Relaxed point defects in Zn2SnGeN4 (I-4)

Each is one defect in a periodic cell, named by the atoms that it adds and removes. Nearby atoms may have rearranged, and its site needn't be the most stable one. Unless it was free, the lattice is the bulk crystal's, which may come from another functional.

Sn in place of one N atom (Ge10N39Sn11Zn20, charge +3), loosely relaxed in r2SCAN:
80
Lattice="4.6466 0 9.166 -9.2932 4.6466 0 -4.6466 -9.2932 0" pbc="T T T"
Zn -13.877 -4.651 0.04
Sn -2.248 -2.39 0
Sn -7.026 -2.273 0.02
Sn -6.853 -7.03 0.082
Zn -4.879 -0.334 0.786
N -8.06 -5.731 1.148
N -5.862 -3.531 1.148
N -3.406 -5.695 1.203
N -10.504 -3.558 1.201
N -1.175 -3.586 1.24
N -8.103 -1.029 1.234
N -8.052 3.56 1.25
N -5.771 -8.255 1.301
N -3.3 -1.202 1.311
N -5.958 1.136 1.288
Ge -6.961 -4.617 2.219
Zn -4.592 -6.924 2.306
Ge -11.602 -4.624 2.28
Ge -2.303 -4.645 2.298
Zn -9.326 -2.294 2.285
Zn 0.007 -2.314 2.307
Ge -2.257 -0.022 2.342
Zn -4.645 2.375 2.263
Zn -4.649 -2.429 2.355
Ge -7.076 0.039 2.369
N -5.892 -5.7 3.3
N -8.009 -3.493 3.296
N -5.902 -1.084 3.325
N -3.449 1.075 3.272
N -3.365 -8.168 3.37
N -1.247 -5.734 3.399
N -3.368 -3.545 3.39
N -1.211 -1.131 3.419
N -5.875 3.584 3.369
N -8.085 1.151 3.47
Zn -7.08 -6.897 4.39
Sn -9.221 -4.594 4.494
Sn -4.68 -4.598 4.547
Sn -4.638 -0.011 4.545
Sn -0.021 0.081 4.53
Zn -6.848 2.307 4.52
Zn -2.343 -6.943 4.589
Sn -0.043 -4.634 4.636
Zn -6.979 -2.289 4.566
Zn -2.32 -2.319 4.605
N -1.299 1.304 5.576
N -8.192 -5.862 5.748
N -10.348 -3.363 5.75
N -3.608 -5.864 5.773
N -5.767 -3.362 5.775
N -8.196 -1.23 5.796
N -3.552 -1.242 5.778
N -5.719 1.254 5.777
N -1.101 -3.351 5.858
N 1.059 -0.982 6.033
Ge -4.947 -6.82 6.671
Zn 2.905 -0.276 6.652
Zn -7.038 -4.558 6.841
Zn -6.94 -0.01 6.848
Zn -2.35 0.015 6.789
Ge -4.535 2.257 6.835
Zn -2.378 -4.654 6.906
Ge 0.018 -2.352 6.932
Ge -9.276 -2.299 6.882
Ge -4.666 -2.298 6.855
Sn 0.712 0.459 7.748
N -1.11 -5.876 7.945
N -5.823 -5.77 7.931
N -3.564 -3.372 7.94
N 1.115 -3.434 7.949
N -5.722 -1.205 7.946
N -3.506 1.175 7.94
N -8.241 -3.395 7.973
N -0.971 -1.103 8.022
N -5.561 3.309 8.011
Zn -4.651 -4.629 9.135
Zn -4.65 0.008 9.148
Zn 0.008 -4.649 9.158
Sn -6.959 -2.306 9.163
Sn -2.35 2.352 9.153

Sn in place of one N atom (Ge10N39Sn11Zn20, charge +5), loosely relaxed in r2SCAN:
80
Lattice="4.6466 0 9.166 -9.2932 4.6466 0 -4.6466 -9.2932 0" pbc="T T T"
Zn -4.638 -4.658 -0.001
Zn -13.893 -4.647 0.014
Zn -9.266 -4.572 0.039
Sn -7.024 2.345 0.03
Sn -6.889 -6.928 0.069
Sn -7.026 -2.31 0.06
Zn -4.862 -0.266 0.742
N -5.845 -8.238 1.209
N -8.082 -5.726 1.201
N -3.414 -5.701 1.199
N -5.857 -3.569 1.177
N -1.174 -3.58 1.22
N -10.507 -3.543 1.215
N -8.094 -1.036 1.24
N -3.311 -1.155 1.255
N -5.951 1.15 1.313
N -8.072 3.585 1.251
Zn -4.6 -6.934 2.272
Ge -11.587 -4.625 2.275
Ge -6.952 -4.634 2.266
Ge -2.292 -4.648 2.271
Zn -4.647 -2.385 2.306
Zn -9.314 -2.3 2.295
Zn 0.001 -2.329 2.296
Ge -2.273 -0.006 2.315
Zn -4.642 2.361 2.321
Ge -7.068 0.027 2.377
N -3.372 -8.153 3.347
N -5.868 -5.743 3.347
N -8.001 -3.507 3.323
N -3.339 -3.492 3.326
N -5.891 -1.09 3.33
N -1.254 -5.741 3.378
N -1.226 -1.108 3.393
N -3.386 1.08 3.358
N -5.886 3.581 3.393
N -8.088 1.146 3.455
Zn -7.047 -6.906 4.455
Sn -9.212 -4.613 4.513
Sn -4.649 -4.51 4.464
Sn 0.045 0.013 4.47
Zn -6.863 2.281 4.526
Zn -2.322 -6.951 4.56
Sn -0.034 -4.66 4.606
Zn -6.971 -2.29 4.576
Zn -2.311 -2.308 4.589
Sn -4.649 -0.021 4.565
N -3.55 -5.784 5.726
N -10.36 -3.376 5.745
N -8.145 -5.889 5.778
N -5.748 -3.388 5.781
N -1.107 -3.375 5.804
N -3.555 -1.265 5.773
N -8.198 -1.242 5.791
N -5.722 1.25 5.789
N 1.047 -1.077 5.982
N -0.958 1.191 5.951
Ge -4.963 -6.466 6.602
Zn 2.84 -0.26 6.635
Zn -7.052 -4.522 6.844
Zn -6.94 -0.031 6.849
Ge -4.561 2.267 6.849
Zn -2.334 -4.593 6.894
Ge 0.003 -2.435 6.907
Ge -9.28 -2.309 6.868
Ge -4.659 -2.315 6.872
Zn -2.457 -0.067 6.881
Sn 0.429 0.365 7.516
N -1.126 -5.874 7.912
N 1.108 -3.467 7.95
N -5.714 -1.215 7.946
N -5.779 -5.76 8.029
N -8.242 -3.395 7.969
N -3.552 -3.386 7.953
N -1.008 -1.185 7.997
N -3.521 1.195 7.958
N -5.611 3.342 7.99
Sn 2.384 -2.396 9.151
Sn -6.959 -2.303 9.163
Zn -4.653 -0.011 9.16

Sn in place of one N atom (Ge10N39Sn11Zn20, charge -1), loosely relaxed in r2SCAN:
80
Lattice="4.6466 0 9.166 -9.2932 4.6466 0 -4.6466 -9.2932 0" pbc="T T T"
Zn -4.629 -9.277 0.024
Zn -4.575 -4.581 0.005
Sn -11.617 -2.309 0.01
Sn -6.818 -6.857 0.127
Zn -4.896 -0.294 0.374
N -3.4 -5.693 1.228
N -10.532 -3.569 1.219
N -1.202 -3.55 1.196
N -5.853 -3.54 1.197
N -8.113 -1.106 1.208
N -8.05 3.553 1.215
N -5.744 -8.196 1.332
N -8.062 -5.633 1.259
N -5.978 1.07 1.318
N -3.354 -1.165 1.35
Zn -4.635 2.32 2.23
Ge -11.62 -4.656 2.298
Ge -6.957 -4.573 2.297
Ge -2.297 -4.612 2.29
Zn -9.342 -2.312 2.3
Zn -4.654 -2.343 2.325
Zn 0.004 -2.308 2.303
Ge -7.067 -0.031 2.335
Ge -2.269 0.011 2.318
Zn -4.572 -6.937 2.367
N -5.886 -5.689 3.346
N -3.428 1.097 3.312
N -3.354 -8.198 3.413
N -1.258 -5.729 3.384
N -8.026 -3.472 3.358
N -3.371 -3.514 3.361
N -5.916 -1.105 3.366
N -1.212 -1.094 3.404
N -8.105 1.079 3.399
N -5.871 3.54 3.353
Zn -7.021 -6.934 4.46
Sn -9.243 -4.631 4.512
Sn -4.671 -4.549 4.537
Sn -4.631 -0.015 4.545
Zn -6.935 2.27 4.522
Zn -2.331 -6.952 4.621
Sn -0.045 -4.632 4.626
Zn -7.006 -2.267 4.602
Zn -2.301 -2.309 4.586
Sn 0.023 0.016 4.617
N -8.181 -5.882 5.749
N -3.602 -5.799 5.708
N -10.296 -3.368 5.725
N 1.095 -1.366 5.704
N -1.234 1.282 5.651
N -5.791 -3.354 5.776
N -1.142 -3.403 5.83
N -3.559 -1.26 5.78
N -8.189 -1.197 5.817
N -5.701 1.237 5.772
Zn 2.648 -0.258 6.62
Ge -4.819 -6.824 6.726
Zn -7.053 -4.573 6.85
Ge -4.543 2.26 6.845
Ge 0.002 -6.925 6.889
Zn -2.365 -4.668 6.882
Ge -4.675 -2.315 6.861
Ge -0.003 -2.343 6.886
Zn -6.948 0.034 6.875
Zn -2.284 -0.032 6.852
N -5.858 -5.761 7.91
N -3.652 -3.466 7.932
N -3.503 1.158 7.939
N -1.001 -5.757 7.962
N -8.241 -3.38 7.973
N 1.134 -3.378 7.956
N -1.162 -1.33 7.971
N -5.728 -1.212 7.957
Sn 1.051 0.853 7.958
N -5.56 3.346 7.951
Zn -4.69 -4.685 9.16
Sn -2.416 -2.397 9.157
Sn 2.365 -2.258 9.154
Zn -4.644 0.011 9.16
Sn -2.298 2.301 9.154

Sn in place of one N atom (Ge10N39Sn11Zn20, charge +2, atomic moments summing to 0.7 μB), relaxed in r2SCAN:
80
Lattice="4.6466 0 9.166 -9.2932 4.6466 0 -4.6466 -9.2932 0" pbc="T T T"
Zn -13.906 -4.64 0.028
Sn -6.892 -6.971 0.151
Zn -4.888 -0.333 0.754
N -8.074 -5.659 1.216
N -3.409 -5.692 1.206
N -10.516 -3.553 1.204
N -1.182 -3.581 1.225
N -5.857 -3.515 1.158
N -8.09 -1.05 1.212
N -8.061 3.566 1.24
N -5.76 -8.229 1.314
N -3.302 -1.187 1.303
N -5.962 1.132 1.289
Zn -4.584 -6.921 2.329
Ge -11.607 -4.629 2.285
Ge -6.961 -4.571 2.257
Ge -2.301 -4.641 2.292
Zn -9.323 -2.297 2.281
Zn 0.003 -2.317 2.304
Ge -2.249 -0.009 2.336
Zn -4.652 2.379 2.276
Zn -4.64 -2.416 2.356
Ge -7.077 0.02 2.36
N -5.886 -5.678 3.314
N -8.023 -3.469 3.338
N -5.896 -1.086 3.331
N -3.442 1.083 3.274
N -3.365 -8.175 3.38
N -1.252 -5.738 3.392
N -3.365 -3.542 3.387
N -1.22 -1.128 3.407
N -8.098 1.117 3.441
N -5.883 3.572 3.37
Zn -7.056 -6.903 4.399
Sn -9.24 -4.604 4.511
Sn -4.632 -0.003 4.546
Sn -0.001 0.043 4.545
Zn -6.926 2.312 4.543
Zn -2.339 -6.952 4.596
Sn -4.666 -4.592 4.559
Sn -0.05 -4.64 4.636
Zn -6.978 -2.277 4.586
Zn -2.312 -2.318 4.605
N -1.271 1.295 5.581
N -8.182 -5.869 5.743
N -3.6 -5.863 5.775
N -10.368 -3.389 5.77
N -5.76 -3.356 5.781
N -8.212 -1.235 5.811
N -3.544 -1.238 5.779
N 1.099 -1.239 5.772
N -5.715 1.248 5.769
N -1.125 -3.38 5.862
Zn 2.761 -0.321 6.62
Ge -4.917 -6.841 6.69
Zn -7.038 -4.561 6.84
Zn -6.944 -0.004 6.849
Zn -2.318 0.015 6.793
Ge -4.537 2.259 6.829
Ge -0.009 -6.956 6.897
Zn -2.369 -4.665 6.914
Ge -4.658 -2.293 6.859
Ge 0.037 -2.35 6.883
N -5.822 -5.764 7.926
N -3.566 -3.378 7.942
N 1.11 -3.429 7.947
N -5.723 -1.205 7.947
Sn 0.839 0.594 7.861
N -3.499 1.172 7.933
N -1.112 -5.876 7.975
N -8.24 -3.398 7.972
N -0.938 -1.094 7.986
N -5.565 3.32 7.98
Zn -4.655 -4.623 9.145
Sn 2.396 -2.37 9.146
Sn -2.349 -2.272 9.148
Zn -4.644 0.009 9.146
Zn 0.009 -4.638 9.159
Sn -6.967 -2.304 9.162
Sn -2.349 2.355 9.15

Sn in place of one N atom (Ge10N39Sn11Zn20, charge +4, atomic moments summing to 0.7 μB), loosely relaxed in r2SCAN:
80
Lattice="4.6466 0 9.166 -9.2932 4.6466 0 -4.6466 -9.2932 0" pbc="T T T"
Zn -13.88 -4.652 0.023
Sn -7.029 -2.283 0.034
Sn -7.008 2.351 0.004
Sn -6.855 -6.97 0.087
Zn -4.894 -0.322 0.812
N -8.069 -5.723 1.171
N -3.411 -5.697 1.199
N -10.505 -3.552 1.205
N -1.175 -3.584 1.233
N -5.861 -3.544 1.156
N -8.101 -1.027 1.237
N -8.061 3.572 1.248
N -5.799 -8.25 1.258
N -3.302 -1.182 1.279
N -5.959 1.148 1.306
Ge -6.955 -4.619 2.241
Zn -4.593 -6.926 2.293
Ge -11.597 -4.623 2.277
Ge -2.299 -4.648 2.287
Zn -4.65 -2.423 2.344
Zn -9.323 -2.295 2.287
Zn 0.004 -2.318 2.301
Ge -2.261 -0.016 2.33
Zn -4.641 2.372 2.29
Ge -7.082 0.04 2.378
N -5.886 -5.718 3.318
N -8.004 -3.491 3.305
N -5.896 -1.081 3.323
N -3.419 1.081 3.307
N -3.371 -8.163 3.359
N -1.25 -5.736 3.39
N -3.36 -3.531 3.371
N -1.218 -1.124 3.406
N -5.88 3.585 3.379
N -8.092 1.153 3.47
Zn -7.051 -6.913 4.434
Sn -9.21 -4.601 4.496
Sn -4.67 -4.573 4.525
Sn 0.002 0.056 4.508
Zn -6.857 2.3 4.523
Zn -2.333 -6.947 4.575
Sn -0.045 -4.644 4.627
Zn -6.973 -2.287 4.571
Zn -2.32 -2.314 4.597
Sn -4.641 -0.011 4.554
N -10.35 -3.369 5.742
N -1.222 1.277 5.664
N -8.172 -5.87 5.758
N -3.584 -5.846 5.76
N -5.759 -3.37 5.779
N -1.11 -3.36 5.838
N -8.197 -1.234 5.793
N -3.552 -1.247 5.776
N -5.722 1.256 5.78
N 1.046 -1.012 6.017
Zn 2.888 -0.277 6.624
Ge -4.936 -6.72 6.653
Zn -7.036 -4.55 6.841
Zn -6.94 -0.018 6.845
Zn -2.38 -0.009 6.815
Ge -4.543 2.262 6.837
Zn -2.368 -4.631 6.9
Ge 0.005 -2.384 6.921
Ge -9.274 -2.307 6.873
Ge -4.662 -2.3 6.861
Sn 0.638 0.392 7.713
N -1.115 -5.875 7.927
N -3.559 -3.374 7.945
N 1.109 -3.447 7.945
N -5.719 -1.206 7.945
N -3.511 1.185 7.945
N -5.801 -5.774 7.962
N -8.237 -3.398 7.969
N -0.981 -1.122 8.011
N -5.586 3.325 7.999
Zn -4.65 0.003 9.15
Zn -4.641 -4.606 9.159
Zn 0.009 -4.65 9.159
Sn 2.395 -2.401 9.155
Sn -6.958 -2.304 9.161

Sn in place of one Zn atom (Ge10N40Sn11Zn19, charge +2), loosely relaxed in r2SCAN:
80
Lattice="4.6466 0 9.166 -9.2932 4.6466 0 -4.6466 -9.2932 0" pbc="T T T"
Zn -4.657 -4.645 0.002
Sn -2.379 -2.382 0.022
Sn -11.558 -2.266 0.019
Zn -9.279 -0.003 0.001
N -5.897 -8.199 1.207
N -8.083 -5.713 1.23
N -3.421 -5.714 1.209
N -10.512 -3.568 1.207
N -5.871 -3.574 1.21
N -1.221 -3.582 1.207
N -8.066 -1.074 1.209
N -3.425 -1.077 1.208
N -5.855 1.067 1.229
N -8.039 3.555 1.205
Zn -4.626 -6.918 2.329
Ge -11.577 -4.618 2.32
Ge -6.967 -4.638 2.297
Ge -2.319 -4.649 2.307
Zn -0.017 -2.377 2.324
Zn -9.274 -2.314 2.298
Zn -4.661 -2.334 2.298
Ge -6.969 -0.011 2.295
Ge -2.361 -0.026 2.321
Zn -4.647 2.322 2.302
N -3.409 -8.193 3.359
N -1.241 -5.755 3.372
N -5.895 -5.746 3.372
N -8.044 -3.544 3.375
N -3.396 -3.542 3.368
N -5.892 -1.105 3.371
N -1.234 -1.103 3.35
N -8.039 1.1 3.37
N -3.398 1.104 3.376
N -5.894 3.545 3.372
Zn -6.962 -6.969 4.584
Zn -2.323 -6.965 4.582
Sn -9.284 -4.646 4.58
Sn -4.639 -4.641 4.58
Zn -6.964 -2.326 4.581
Zn -2.321 -2.327 4.583
Sn -9.291 0 4.581
Sn -4.65 -0.01 4.582
Sn -0.005 -0.002 4.581
Zn -6.974 2.323 4.582
N -1.099 -8.059 5.804
N -8.19 -5.885 5.808
N -3.541 -5.894 5.791
N -5.741 -3.395 5.795
N -1.098 -3.399 5.788
N -8.189 -1.251 5.795
N 1.099 -1.25 5.789
N -3.539 -1.246 5.788
N -1.102 1.244 5.792
N -5.747 1.251 5.792
Ge -0.025 -6.936 6.843
Zn -6.915 -4.662 6.835
Zn 2.276 0.015 6.831
Ge -4.617 2.284 6.844
Ge -4.642 -6.972 6.855
Zn -2.329 -4.629 6.862
Ge -4.629 -2.325 6.867
Ge -0.008 -2.323 6.867
Zn -6.97 -0.001 6.865
Zn -2.311 -0.022 6.865
N 1.069 -3.439 7.933
N -5.709 -1.21 7.933
N 1.072 1.218 7.95
N -5.711 -5.871 7.952
N -1.077 -5.868 7.956
N -8.196 -3.401 7.956
N -3.568 -3.425 7.954
N -1.07 -1.226 7.957
N -3.563 1.216 7.953
N -5.739 3.394 7.957
Sn -2.381 -6.914 9.14
Sn -2.264 2.266 9.139
Zn -4.644 -4.636 9.162
Sn -2.321 -2.324 9.165
Zn 0.001 -0.011 9.163
Sn -4.647 4.645 9.164
